Relaxed surfaces of Sc6B8NF (P21/m)

Miller indices refer to the conventional cell with roughly a = 5.5 Å, b = 3.2 Å, c = 19.5 Å, beta = 95.4°. A slab's termination, or an adsorbate's site, needn't be the most stable one. Unless it was free, the lattice is the bulk crystal's, which may come from another functional.

A (001) slab (16 B, 2 F, 2 N and 12 Sc atoms), relaxed in r2SCAN:
32
Lattice="3.1575 0 0 0 5.4791 0 0 0 34.1862" pbc="T T F"
Sc 2.368 1.493 7.613
N 0.789 2.23 8.647
F 2.368 5.17 8.696
Sc 2.368 3.194 10.066
Sc 0.789 0.524 10.161
B 2.368 1.411 11.779
B 0.789 2.326 11.826
B 0.789 4.142 11.765
B 2.368 5.049 11.813
Sc 0.789 0.494 13.583
Sc 2.368 3.232 13.575
B 2.368 1.407 15.332
B 0.789 2.321 15.33
B 0.789 4.144 15.331
B 2.368 5.058 15.329
Sc 0.789 0.492 17.091
Sc 2.368 3.233 17.096
B 2.368 1.405 18.856
B 0.789 2.318 18.855
B 0.789 4.147 18.857
B 2.368 5.06 18.856
Sc 0.789 0.494 20.611
Sc 2.368 3.232 20.603
B 2.368 1.399 22.36
B 0.789 2.314 22.407
B 0.789 4.155 22.373
B 2.368 5.062 22.421
Sc 2.368 3.201 24.026
Sc 0.789 0.531 24.12
N 2.368 1.495 25.539
F 0.789 4.035 25.491
Sc 0.789 2.232 26.573

A (11-5) slab (80 B, 10 F, 10 N and 60 Sc atoms), relaxed in r2SCAN:
160
Lattice="6.3238 0 0 -3.0787 23.3133 0 0 0 26.9986" pbc="T T F"
N 3.198 6.927 7.61
F -0.095 6.973 7.721
Sc 0.158 9.117 8.027
Sc 3.14 8.973 8.055
B 4.809 10.724 8.345
B 1.666 10.821 8.279
Sc 4.578 5.905 8.542
Sc 1.686 6.21 8.625
Sc -1.512 13.258 8.643
Sc 1.657 13.278 8.642
B 0.07 15.089 8.759
B 3.237 15.091 8.765
B 0.068 11.295 8.938
B 3.237 11.266 8.962
Sc 0.069 17.597 8.976
Sc 3.232 17.599 8.972
B -1.514 19.464 9
B 1.647 19.466 9.002
B -0.029 0.498 9.22
B 3.134 0.551 9.218
Sc -1.521 21.986 9.191
Sc 1.641 21.984 9.195
B -1.509 15.627 9.303
B 1.652 15.626 9.305
Sc -0.045 2.869 9.368
Sc 3.122 3.08 9.476
B 0.066 20.011 9.518
B 3.228 20.015 9.517
B 1.559 1.099 9.728
B 4.707 1.086 9.736
N 1.588 8.166 9.702
F 4.715 8.078 9.967
N 3.141 5.427 10.147
F -0.21 5.758 10.321
B 0.077 12.316 10.432
B 3.226 12.282 10.46
Sc 1.591 10.345 10.557
Sc 4.853 10.436 10.625
B -1.509 16.702 10.786
B 1.655 16.698 10.788
Sc 3.009 7.321 11.039
B 0.064 21.115 11.005
B 3.228 21.114 11.006
Sc 0.155 7.706 11.146
Sc 0.075 14.721 11.079
Sc 3.236 14.715 11.076
B 1.543 2.276 11.192
B 4.716 2.259 11.186
B -1.509 12.757 11.242
B 1.657 12.731 11.259
Sc -1.511 19.122 11.315
Sc 1.65 19.123 11.314
Sc -0.026 0.245 11.532
Sc 3.138 0.236 11.537
B 0.072 17.18 11.532
B 3.235 17.181 11.531
Sc 4.653 4.609 11.674
Sc 1.596 4.714 11.732
B -1.518 21.606 11.739
B 1.645 21.606 11.74
B 3.123 2.738 11.948
B -0.024 2.779 11.927
F 3.23 9.48 12.124
N 0.042 9.612 12.074
F 4.68 7.072 12.535
N 1.582 6.932 12.557
B -1.497 13.785 12.771
B 1.652 13.751 12.788
Sc 0.014 11.807 12.88
Sc 3.299 11.915 12.929
B 0.074 18.198 13.027
B 3.234 18.198 13.024
B -1.518 22.639 13.231
B 1.644 22.639 13.233
Sc -1.5 16.235 13.282
Sc 1.656 16.231 13.283
B -0.034 3.826 13.419
B 3.137 3.805 13.429
Sc 1.457 8.864 13.465
Sc 4.92 9.165 13.534
Sc 0.067 20.67 13.498
Sc 3.23 20.673 13.5
B 0.086 14.203 13.58
B 3.24 14.224 13.569
Sc 1.552 1.794 13.717
Sc 4.72 1.798 13.715
B -1.508 18.704 13.767
B 1.653 18.703 13.766
B 0.063 23.144 13.974
B 3.224 23.144 13.972
Sc 3.077 6.114 14.069
Sc 0.039 6.222 14.118
B 1.549 4.245 14.228
B 4.725 4.278 14.211
N 4.794 11.097 14.442
F 1.696 10.957 14.464
N 0.01 8.417 14.924
F 3.147 8.549 14.874
B 0.076 15.251 15.072
B 3.253 15.292 15.051
Sc -1.544 13.315 15.267
Sc 1.724 13.42 15.325
B -1.509 19.737 15.26
B 1.652 19.737 15.258
B -0.02 0.849 15.467
B 3.141 0.848 15.468
Sc 0.079 17.784 15.466
Sc 3.238 17.793 15.461
B 4.719 5.298 15.74
Sc -1.516 22.221 15.684
Sc 1.648 22.22 15.684
B 1.562 5.272 15.757
B -1.491 15.754 15.806
B 1.66 15.771 15.813
Sc -0.023 3.308 15.92
Sc 3.141 3.314 15.923
Sc -0.102 10.323 15.853
Sc 3.367 10.708 15.96
B 0.07 20.229 15.993
B 3.234 20.227 15.993
B 1.561 1.327 16.213
B 4.721 1.331 16.21
Sc 1.523 7.593 16.373
Sc 4.786 7.684 16.442
B 3.15 5.747 16.539
B -0.025 5.713 16.567
F 0.262 12.271 16.678
N 3.236 12.602 16.852
F 1.661 9.951 17.032
N 4.788 9.863 17.297
B -1.506 16.93 17.271
B 1.67 16.943 17.263
Sc 3.254 14.95 17.523
B 0.069 21.327 17.481
B 3.232 21.332 17.481
Sc 0.098 15.16 17.63
B 1.561 2.403 17.695
B 4.724 2.403 17.693
B 0.081 17.531 17.779
B 3.242 17.478 17.781
Sc -1.505 19.356 17.807
Sc 1.657 19.359 17.803
Sc -0.016 0.432 18.022
Sc 3.145 0.431 18.027
B 3.139 6.763 18.037
B -1.512 21.878 17.999
B 1.651 21.877 17.997
B -0.016 6.735 18.061
B -0.018 2.94 18.24
B 3.14 2.938 18.234
Sc 1.564 4.771 18.355
Sc 4.719 4.751 18.357
Sc 4.69 11.819 18.373
Sc 1.798 12.124 18.457
B 4.711 7.208 18.719
B 1.567 7.305 18.654
Sc 3.236 9.057 18.944
Sc -0.106 8.912 18.971
F 0.147 11.056 19.278
N 3.178 11.103 19.389

A (10-2) slab (48 B, 6 F, 6 N and 36 Sc atoms), relaxed in r2SCAN:
96
Lattice="3.1575 0 0 0 21.5478 0 0 0 31.135" pbc="T T F"
Sc 0.789 16.231 7.338
B 2.368 14.562 7.771
Sc 2.368 12.125 8.439
B 0.789 14.108 8.425
B 0.789 10.303 8.803
Sc 2.368 18.522 9.134
F 0.789 19.991 9.075
Sc 0.789 7.862 9.412
B 2.368 9.855 9.403
N 0.789 17.054 9.575
B 2.368 5.987 9.725
Sc 2.368 15.404 9.899
B 0.789 13.407 10.09
Sc 2.368 3.528 10.305
B 0.789 5.536 10.299
B 0.789 1.662 10.61
B 2.368 13.009 10.885
B 2.368 9.023 11.048
Sc 0.789 11.049 11.02
B 2.368 1.204 11.196
Sc 0.789 20.775 11.173
N 2.368 19.067 11.372
Sc 0.789 17.705 11.562
B 0.789 8.662 11.858
B 0.789 4.685 11.952
Sc 2.368 6.712 11.957
F 2.368 16.083 12.167
Sc 0.789 14.081 12.446
B 2.368 12.255 12.563
B 2.368 0.358 12.836
Sc 0.789 2.358 12.844
B 2.368 4.317 12.755
Sc 2.368 9.869 13.434
B 0.789 11.828 13.375
B 0.789 7.898 13.505
B 0.789 21.455 13.614
Sc 2.368 19.651 13.659
F 0.789 17.734 13.808
Sc 0.789 5.515 14.336
B 2.368 7.512 14.319
B 2.368 3.529 14.397
Sc 2.368 16.13 14.435
N 0.789 14.731 14.613
Sc 2.368 13.078 14.851
B 0.789 11.134 15.064
Sc 2.368 1.137 15.224
B 0.789 3.134 15.203
B 0.789 20.675 15.273
B 2.368 6.711 15.932
Sc 0.789 8.708 15.911
B 2.368 10.719 15.862
B 2.368 20.259 16.071
Sc 0.789 18.315 16.284
N 2.368 16.662 16.522
B 0.789 6.317 16.739
Sc 0.789 15.263 16.7
B 0.789 2.333 16.816
Sc 2.368 4.33 16.799
F 2.368 13.659 17.327
B 2.368 9.938 17.521
Sc 0.789 11.742 17.476
B 2.368 1.948 17.63
Sc 0.789 21.525 17.701
B 2.368 19.566 17.76
Sc 2.368 7.488 18.291
B 0.789 9.487 18.299
B 0.789 5.529 18.38
B 0.789 19.138 18.572
Sc 2.368 17.313 18.689
F 0.789 15.31 18.968
Sc 0.789 3.134 19.178
B 2.368 5.16 19.183
B 2.368 1.184 19.277
Sc 2.368 13.689 19.573
N 0.789 12.326 19.763
B 0.789 8.642 19.939
Sc 2.368 10.618 19.962
B 0.789 0.823 20.087
Sc 2.368 20.345 20.115
B 0.789 18.385 20.25
B 2.368 8.183 20.525
B 2.368 4.309 20.836
Sc 0.789 6.318 20.83
B 2.368 17.987 21.045
Sc 0.789 15.99 21.236
B 0.789 3.859 21.41
N 2.368 14.339 21.56
Sc 2.368 1.983 21.723
B 0.789 21.538 21.732
Sc 0.789 12.872 22.001
F 2.368 11.403 22.06
B 2.368 21.091 22.332
B 2.368 17.285 22.71
Sc 0.789 19.268 22.697
B 0.789 16.832 23.364
Sc 2.368 15.162 23.797

A (114) slab (80 B, 10 F, 10 N and 60 Sc atoms), relaxed in r2SCAN with the first 60 atoms held:
160
Lattice="6.3238 0 0 -1.537 22.7876 0 0 0 26.8706" pbc="T T F"
B 0.018 19.935 11.387
B 3.168 19.905 11.36
B 1.597 11.547 11.625
B 4.761 11.54 11.622
Sc 0.016 13.525 11.759
Sc 3.177 13.52 11.756
B 1.596 15.498 11.89
B 4.756 15.505 11.893
B 3.175 7.109 12.128
B 0.025 7.139 12.155
Sc 1.599 9.102 12.275
Sc 4.763 9.097 12.273
B 0.017 11.069 12.402
B 3.18 11.071 12.403
Sc 6.161 1.382 12.798
F 1.613 2.868 12.765
N 4.735 3.004 12.82
Sc -0.044 4.716 12.769
Sc 3.252 4.74 12.874
B 1.606 6.598 12.892
B 4.763 6.626 12.905
B 3.177 19 12.949
B 0.01 19.027 12.962
Sc 4.688 20.886 12.98
N 3.205 22.622 13.034
Sc 3.316 1.456 13.056
Sc 1.66 20.91 13.085
F 0.003 22.757 13.089
B 1.599 14.556 13.452
B 4.76 14.555 13.451
Sc 0.017 16.524 13.579
Sc 3.177 16.528 13.581
B 1.591 18.486 13.699
B 4.765 18.516 13.726
B 0.02 10.128 13.964
B 3.184 10.121 13.961
Sc 1.6 12.101 14.095
Sc 4.763 12.106 14.098
B 0.019 14.079 14.229
B 3.179 14.086 14.232
B 1.599 5.69 14.467
B 4.772 5.721 14.494
Sc 0.022 7.683 14.614
Sc 3.187 7.678 14.612
B 1.604 9.652 14.743
B 4.764 9.651 14.741
F 0.036 1.449 15.104
Sc 4.703 3.297 15.108
Sc 3.047 22.751 15.137
N 3.159 1.585 15.159
Sc 1.676 3.321 15.213
B 0.029 5.179 15.231
B 3.186 5.207 15.244
B 1.601 17.581 15.288
B 4.758 17.608 15.301
Sc 3.111 19.467 15.319
Sc 1.739 0.037 15.395
Sc 0.084 19.491 15.424
N 1.628 21.203 15.373
F 4.75 21.338 15.428
Sc 1.597 11.871 7.649
Sc 4.759 11.856 7.636
B 0.017 10.038 7.697
B 3.177 10.035 7.697
Sc 2.903 4.294 7.755
Sc 2.992 0.775 7.993
F 4.659 5.762 8.021
N 1.594 5.862 8.053
Sc 0.085 7.611 8.164
Sc 3.104 7.589 8.175
N 1.571 2.773 8.253
Sc 0.094 4.405 8.281
B 1.598 9.514 8.262
B 4.758 9.488 8.254
Sc 0.009 0.903 8.363
F 4.598 3 8.4
B -0.023 21.92 8.458
B 3.146 21.968 8.481
Sc 0.004 19.362 8.859
Sc 3.167 19.364 8.857
B 1.591 17.484 9.006
B 4.752 17.482 9.007
B 1.58 21.407 9.073
B 4.724 21.373 9.063
B 0.014 12.934 9.332
B 3.18 12.934 9.331
Sc 1.594 14.971 9.394
Sc 4.756 14.97 9.393
B 0.009 16.96 9.557
B 3.172 16.958 9.555
B 1.597 8.522 9.828
B 4.757 8.491 9.799
Sc 0.016 10.517 10.009
Sc 3.178 10.513 10.008
B 1.597 12.5 10.067
B 4.759 12.504 10.065
Sc 1.423 2.81 10.354
N -0.003 4.411 10.407
Sc 1.534 6.126 10.427
Sc 4.812 6.139 10.513
F 3.138 4.294 10.558
B 0.015 8.011 10.558
B 3.18 7.986 10.555
B 1.583 20.44 10.622
B 4.746 20.414 10.617
N -0.013 1.296 10.651
Sc 4.864 2.901 10.673
Sc -0.054 22.32 10.713
F 3.087 1.436 10.799
Sc 3.215 22.339 10.798
B 0.014 15.938 11.108
B 3.174 15.935 11.108
Sc 1.592 17.965 11.291
Sc 4.755 17.962 11.293
B 0.019 13.178 15.781
B 3.182 13.176 15.781
Sc 1.6 15.115 15.861
Sc 4.762 15.118 15.862
B 0.019 17.103 16.024
B 3.182 17.132 16.051
B 1.605 8.715 16.333
B 4.765 8.721 16.336
Sc 0.022 10.706 16.38
Sc 3.183 10.707 16.381
B 1.602 12.742 16.545
B 4.762 12.743 16.545
B 0.026 4.186 16.797
B 3.21 4.217 16.816
Sc 1.608 6.175 16.986
Sc 4.773 6.166 16.987
B 0.023 8.279 17.099
B 3.187 8.28 17.099
B 4.787 3.619 17.393
B 1.632 3.661 17.432
F 3.29 22.703 17.423
N 1.58 0.072 17.546
Sc 3.136 1.888 17.472
Sc 1.513 21.246 17.507
B 0.019 16.141 17.607
B 3.182 16.17 17.618
Sc 1.535 18.034 17.682
Sc 4.833 18.045 17.676
Sc 0.153 2.011 17.824
N 0.029 19.77 17.765
F 3.257 19.868 17.776
Sc -1.302 21.324 17.873
B 1.603 11.798 18.079
B 4.764 11.798 18.078
B 1.6 15.644 18.161
B 4.763 15.646 18.163
Sc 0.02 13.769 18.297
Sc 3.182 13.777 18.305
B 0.022 11.302 18.652
B 3.184 11.304 18.652
B 0.025 7.389 18.764
B 3.187 7.389 18.765
Sc 1.603 9.536 18.863
Sc 4.766 9.537 18.862
B 1.606 7.177 19.147
B 4.768 7.181 19.146

A (102) slab (48 B, 6 F, 6 N and 36 Sc atoms), relaxed in r2SCAN:
96
Lattice="3.1575 0 0 0 23.2634 0 0 0 28.2885" pbc="T T F"
Sc 0.789 0.644 7.598
B 2.368 2.488 7.693
F 2.368 18.941 7.651
Sc 2.368 4.973 8.09
B 0.789 6.832 8.2
B 0.789 2.975 8.331
Sc 2.368 20.918 8.286
Sc 0.789 9.34 8.468
B 2.368 11.239 8.515
B 2.368 7.366 8.732
Sc 2.368 13.756 8.741
B 0.789 15.626 8.786
B 0.789 11.769 9.021
Sc 0.789 18.104 9.006
N 2.368 23.142 9.15
B 2.368 16.174 9.294
N 0.789 20.397 9.71
Sc 2.368 2.059 9.925
B 0.789 3.974 9.882
B 2.368 8.425 10.251
Sc 0.789 22.446 10.294
Sc 0.789 6.421 10.501
B 0.789 12.851 10.537
B 2.368 4.425 10.664
Sc 2.368 10.844 10.825
B 2.368 17.325 10.755
B 0.789 8.896 11.002
Sc 0.789 15.291 11.1
Sc 2.368 19.688 11.231
B 2.368 13.332 11.276
F 0.789 1.113 11.52
B 0.789 17.783 11.537
F 2.368 22.071 12.001
B 2.368 5.481 12.168
Sc 0.789 3.563 12.391
B 0.789 9.885 12.527
Sc 2.368 7.92 12.733
B 2.368 14.345 12.788
B 0.789 5.932 12.971
Sc 0.789 12.368 13.007
B 0.789 18.866 13.003
Sc 2.368 0.787 13.154
B 2.368 10.386 13.274
Sc 2.368 16.831 13.26
B 0.789 14.85 13.532
Sc 0.789 21.241 13.732
B 2.368 19.318 13.782
N 2.368 2.834 13.876
N 0.789 0.16 14.412
B 0.789 6.939 14.507
Sc 2.368 5.017 14.556
B 2.368 11.408 14.756
Sc 0.789 9.427 15.028
B 0.789 15.871 15.014
Sc 0.789 2.207 15.134
B 2.368 7.392 15.286
Sc 2.368 13.889 15.281
B 2.368 20.326 15.318
B 0.789 11.912 15.501
Sc 0.789 18.337 15.556
B 2.368 16.373 15.761
Sc 2.368 22.694 15.898
B 0.789 20.776 16.12
F 0.789 4.186 16.287
F 2.368 1.881 16.768
B 2.368 8.474 16.752
B 0.789 12.925 17.012
Sc 0.789 6.569 17.058
Sc 2.368 10.967 17.188
B 2.368 17.362 17.286
B 0.789 8.933 17.534
Sc 0.789 15.413 17.464
B 0.789 21.832 17.625
B 2.368 13.407 17.751
Sc 2.368 19.837 17.788
Sc 2.368 3.811 17.995
B 0.789 17.832 18.037
Sc 0.789 0.935 18.363
B 2.368 22.284 18.407
N 2.368 5.86 18.579
B 0.789 10.083 18.994
N 0.789 3.115 19.139
Sc 2.368 8.153 19.282
B 2.368 14.488 19.268
B 2.368 10.631 19.503
Sc 0.789 12.501 19.548
B 0.789 18.891 19.556
B 0.789 15.018 19.774
Sc 2.368 16.917 19.82
B 2.368 0.019 19.958
Sc 0.789 5.34 20.003
B 2.368 19.425 20.088
Sc 0.789 21.284 20.199
B 0.789 0.506 20.596
F 0.789 7.316 20.637
Sc 2.368 2.35 20.691

A (113) slab (80 B, 10 F, 10 N and 60 Sc atoms), relaxed in r2SCAN:
160
Lattice="6.3238 0 0 -3.1136 21.4963 0 0 0 27.7887" pbc="T T F"
F 4.79 3.075 7.371
Sc -1.555 10.842 7.53
Sc 1.607 10.859 7.54
B 0.028 9.083 7.815
B 3.188 9.082 7.813
B -1.571 16.278 8.297
B 1.59 16.274 8.297
Sc 3.047 3.37 8.453
B 1.612 8.641 8.458
B 4.77 8.612 8.455
N 1.654 5.006 8.621
F 4.782 5.226 8.616
Sc 0.098 6.745 8.551
Sc 3.129 6.724 8.566
B 0.01 16.105 8.701
B 3.172 16.107 8.7
Sc 0.033 3.552 8.818
Sc -1.565 13.998 8.901
Sc 1.597 13.995 8.9
Sc 3.013 0.062 9.038
N 1.593 1.949 8.984
B 0.018 12.093 9.108
B 3.185 12.092 9.107
Sc -0.025 0.207 9.382
B -1.602 19.98 9.709
B 1.562 20.012 9.712
B -1.56 11.756 9.896
B 1.602 11.754 9.899
B 1.611 7.843 10.109
B 4.769 7.837 10.103
Sc 0.025 9.805 10.07
Sc 3.185 9.803 10.068
Sc -1.578 17.531 10.339
Sc 1.582 17.534 10.336
B 0.014 15.389 10.438
B 3.173 15.39 10.438
B -0.002 19.534 10.364
B 3.145 19.501 10.35
Sc 1.542 5.506 10.927
B 0.024 7.399 10.882
B 3.191 7.377 10.887
N 0.012 3.832 11.039
Sc 4.821 5.547 11.009
Sc 1.423 2.23 11.079
F 3.035 3.756 11.348
B -1.568 15.038 11.252
B 1.594 15.031 11.251
Sc 4.835 2.388 11.398
Sc 0.018 13.041 11.401
Sc 3.18 13.04 11.402
N -0.011 0.807 11.644
B -1.56 11.034 11.56
B 1.603 11.035 11.561
F 3.024 0.919 11.891
Sc -1.626 20.591 11.904
B -0.002 18.701 11.985
B 3.162 18.677 11.976
Sc 1.62 20.609 11.97
B 0.023 10.661 12.382
B 3.184 10.663 12.382
B 3.182 6.683 12.547
Sc 1.604 8.677 12.478
Sc 4.769 8.678 12.474
B 0.031 6.699 12.554
Sc 0.008 16.284 12.817
Sc 3.174 16.279 12.815
B 1.581 18.233 12.763
B -1.573 18.261 12.784
B -1.566 14.285 12.925
B 1.596 14.287 12.925
Sc -0.041 4.381 13.4
B 1.612 6.277 13.35
B 4.771 6.295 13.354
Sc 3.258 4.418 13.508
F 1.602 2.588 13.571
N 4.749 2.686 13.604
Sc -0.157 1.114 13.726
B 0.016 13.915 13.753
B 3.178 13.919 13.755
Sc -1.561 11.905 13.893
Sc 1.601 11.903 13.895
B 0.023 9.893 14.036
B 3.186 9.889 14.034
Sc 3.31 1.197 14.063
N 1.615 21.122 14.184
F -1.562 21.22 14.217
Sc 3.106 19.39 14.281
B -1.572 17.531 14.439
B 1.592 17.513 14.435
Sc 0.08 19.427 14.389
B 1.605 9.523 14.863
B 4.768 9.522 14.864
B 1.613 5.547 15.005
B 4.782 5.575 15.026
Sc 0.032 7.525 14.972
Sc 3.189 7.529 14.973
B 0.008 17.109 15.234
B 3.181 17.125 15.242
Sc -1.564 15.131 15.311
Sc 1.594 15.13 15.314
B 0.017 13.147 15.407
B 3.18 13.146 15.407
Sc 4.743 3.199 15.819
B 0.041 5.107 15.804
B 3.202 5.132 15.813
F 0.129 1.393 15.898
Sc 1.665 3.218 15.885
N 3.164 1.505 16.145
B -1.563 12.773 16.227
B 1.599 12.774 16.229
Sc 0.022 10.767 16.387
Sc 3.184 10.768 16.387
F 3.329 20.053 16.441
Sc 1.529 21.421 16.391
B 1.607 8.77 16.536
B 4.769 8.777 16.537
Sc 1.73 0.082 16.709
Sc 1.542 18.262 16.779
N 0.027 19.976 16.75
B 0.016 16.409 16.906
B 3.173 16.431 16.902
Sc -1.503 18.303 16.862
B 0.042 4.274 17.425
B 3.218 4.307 17.438
B 0.026 8.42 17.35
B 3.19 8.418 17.351
Sc 1.617 6.277 17.45
Sc 4.781 6.274 17.453
Sc 0.015 14.003 17.719
Sc 3.178 14.005 17.721
B -1.571 15.965 17.68
B 1.594 15.971 17.685
B -1.563 12.055 17.89
B 1.599 12.052 17.893
B 1.642 3.828 18.08
B 4.801 3.797 18.077
Sc 3.178 2.105 18.407
B 0.021 11.715 18.681
B 3.179 11.716 18.682
N 1.561 0.363 18.804
Sc 0.141 2.25 18.75
Sc 1.604 9.811 18.888
Sc 4.767 9.813 18.889
Sc 0.006 20.256 18.971
B 0.03 7.703 19.088
B 3.192 7.701 19.089
Sc -0.058 17.063 19.237
Sc 3.234 17.085 19.223
F 1.582 18.582 19.172
N -1.614 18.802 19.168
B -1.572 15.167 19.33
B 1.593 15.196 19.334
Sc 3.316 20.438 19.336
B 1.611 7.53 19.491
B 4.773 7.534 19.492
B 0.011 14.726 19.974
B 3.175 14.726 19.975
Sc -1.567 12.949 20.249
Sc 1.595 12.966 20.258
F 1.574 20.733 20.418

A (114) slab (80 B, 10 F, 10 N and 60 Sc atoms), relaxed in r2SCAN:
160
Lattice="6.3238 0 0 -1.537 22.7876 0 0 0 26.5509" pbc="T T F"
Sc -0.169 22.105 7.246
Sc 4.916 2.571 7.258
N 6.191 1.067 7.444
F 3.262 1.254 7.466
Sc 3.162 22.18 7.591
B 4.7 20.431 7.7
B 1.53 20.473 7.721
Sc 1.568 17.921 8.117
Sc 4.732 17.92 8.116
B -0.001 16.07 8.278
B 3.159 16.068 8.28
B -0.025 19.934 8.332
B 3.121 19.894 8.32
Sc 0.011 13.556 8.616
Sc 3.173 13.556 8.612
B 1.599 11.661 8.721
B 4.761 11.662 8.722
B 1.582 15.551 8.832
B 4.742 15.552 8.833
Sc 1.611 9.138 9.042
Sc 4.772 9.143 9.047
B 0.036 7.239 9.143
B 3.197 7.242 9.144
N 4.801 3.002 9.348
B 0.021 11.141 9.254
B 3.182 11.141 9.252
Sc 6.21 1.358 9.471
Sc -0.025 4.812 9.539
Sc 3.271 4.827 9.539
F 1.545 2.891 9.622
Sc 3.295 1.51 9.736
B 1.618 6.695 9.671
B 4.78 6.734 9.69
N 3.19 22.648 9.84
B -0.018 19.001 9.895
B 3.146 18.974 9.887
Sc 4.67 20.864 9.945
F -0.002 22.772 9.918
Sc 1.614 20.89 10.026
B 1.588 14.536 10.37
B 4.751 14.538 10.369
Sc -0.001 16.549 10.569
Sc 3.162 16.544 10.571
B 1.57 18.477 10.639
B 4.735 18.507 10.666
B 0.026 10.109 10.8
B 3.186 10.108 10.799
Sc 1.598 12.131 11.016
Sc 4.76 12.132 11.017
B 0.01 14.084 11.133
B 3.171 14.091 11.137
B 1.621 5.679 11.221
B 4.784 5.693 11.235
Sc 0.034 7.694 11.448
Sc 3.194 7.695 11.45
B 1.608 9.659 11.559
B 4.77 9.657 11.56
Sc 4.72 3.285 11.815
Sc 4.583 0.009 11.933
F 0.045 1.469 11.852
N 3.17 1.589 11.889
Sc 1.69 3.31 11.915
B 0.043 5.153 11.958
B 3.203 5.187 11.965
Sc 1.738 0.05 12.204
B 1.582 17.59 12.249
Sc 3.097 19.474 12.243
N 1.631 21.225 12.242
B 4.738 17.613 12.263
Sc 0.062 19.494 12.346
F 4.735 21.355 12.286
B 0.014 13.14 12.679
B 3.177 13.136 12.68
Sc 1.589 15.115 12.843
Sc 4.751 15.116 12.839
B -0.007 17.085 13.002
B 3.173 17.114 13.02
B 1.612 8.703 13.106
B 4.774 8.703 13.107
Sc 0.024 10.682 13.275
Sc 3.186 10.686 13.275
B 1.598 12.666 13.445
B 4.76 12.666 13.444
B 0.037 4.255 13.531
B 3.217 4.283 13.549
Sc 1.622 6.254 13.707
Sc 4.783 6.253 13.712
B 0.033 8.232 13.871
B 3.196 8.229 13.871
Sc 3.148 1.875 14.205
F 4.799 0.014 14.264
N 1.58 0.144 14.309
Sc 0.113 1.894 14.308
B 1.628 3.779 14.302
B 4.796 3.756 14.288
Sc 1.473 21.319 14.347
B 0.007 16.182 14.586
B 3.167 16.216 14.592
Sc 1.52 18.058 14.636
Sc -1.373 21.36 14.617
Sc 4.814 18.083 14.736
N 0.04 19.78 14.662
F 3.165 19.899 14.699
B 1.602 11.71 14.992
B 4.764 11.711 14.991
Sc 0.017 13.674 15.101
Sc 3.176 13.675 15.103
B 1.589 15.69 15.329
B 4.75 15.676 15.316
B 0.039 7.278 15.413
B 3.2 7.284 15.418
Sc 1.612 9.237 15.535
Sc 4.774 9.237 15.533
B 0.024 11.261 15.752
B 3.184 11.26 15.751
B 1.64 2.892 15.912
B 4.799 2.862 15.885
Sc 0.048 4.825 15.98
Sc 3.211 4.82 15.982
B 1.622 6.833 16.181
B 4.783 6.83 16.182
Sc 1.596 0.479 16.525
Sc 4.864 0.504 16.606
F 1.675 21.384 16.633
B 0.065 2.395 16.664
B 3.228 2.367 16.656
N 4.807 21.508 16.711
Sc -0.085 19.859 16.815
B 4.754 14.635 16.861
B 1.592 14.673 16.88
F 1.665 18.478 16.929
Sc -0.061 16.542 17.012
Sc 3.236 16.557 17.012
Sc 3.324 20.01 17.08
N 4.733 18.367 17.203
B 0.028 10.227 17.299
B 3.189 10.227 17.297
B 0.013 14.126 17.407
B 3.174 14.129 17.408
Sc 1.599 12.231 17.509
Sc 4.762 12.226 17.504
B 1.628 5.818 17.719
B 4.792 5.817 17.718
B 1.611 9.707 17.83
B 4.773 9.707 17.829
Sc 0.037 7.812 17.939
Sc 3.199 7.813 17.935
B 3.235 1.435 18.219
B 0.089 1.475 18.231
B 0.051 5.3 18.271
B 3.212 5.298 18.273
Sc 1.642 3.448 18.434
Sc 4.802 3.449 18.435
B 1.68 0.895 18.83
B 4.834 0.938 18.851
Sc 4.835 21.976 18.96
F -0.052 20.115 19.085
N 3.343 20.302 19.107
Sc 4.618 18.798 19.293
Sc 1.842 22.052 19.305
